Relaxed crystal structures

Ba2Ge (Pnma), relaxed in PBE:
{"group": "Pnma", "cell": {"a": 8.519, "b": 5.449, "c": 10.193}, "sites": [["Ba", "4c", 0.0198, 0.25, 0.1708], ["Ba", "4c", 0.1457, 0.25, 0.5834], ["Ge", "4c", 0.2489, 0.25, 0.8993]]}

LaTe2 (Pnma), relaxed in PBE:
{"group": "Pnma", "cell": {"a": 8.191, "b": 4.572, "c": 10.396}, "sites": [["Te", "4c", 0.0644, 0.25, 0.1639], ["Te", "4c", 0.1297, 0.25, 0.5544], ["La", "4c", 0.2363, 0.25, 0.8544]]}

LaGeTe (Pnma), relaxed in PBE:
{"group": "Pnma", "cell": {"a": 8.06, "b": 4.232, "c": 10.433}, "sites": [["Te", "4c", 0.0993, 0.25, 0.1528], ["Ge", "4c", 0.0874, 0.25, 0.5034], ["La", "4c", 0.2135, 0.25, 0.8425]]}

LiCaAs (Pnma), relaxed in PBE:
{"group": "Pnma", "cell": {"a": 7.249, "b": 4.312, "c": 7.961}, "sites": [["Ca", "4c", 0.0162, 0.25, 0.1951], ["Li", "4c", 0.1462, 0.25, 0.567], ["As", "4c", 0.2681, 0.25, 0.895]]}
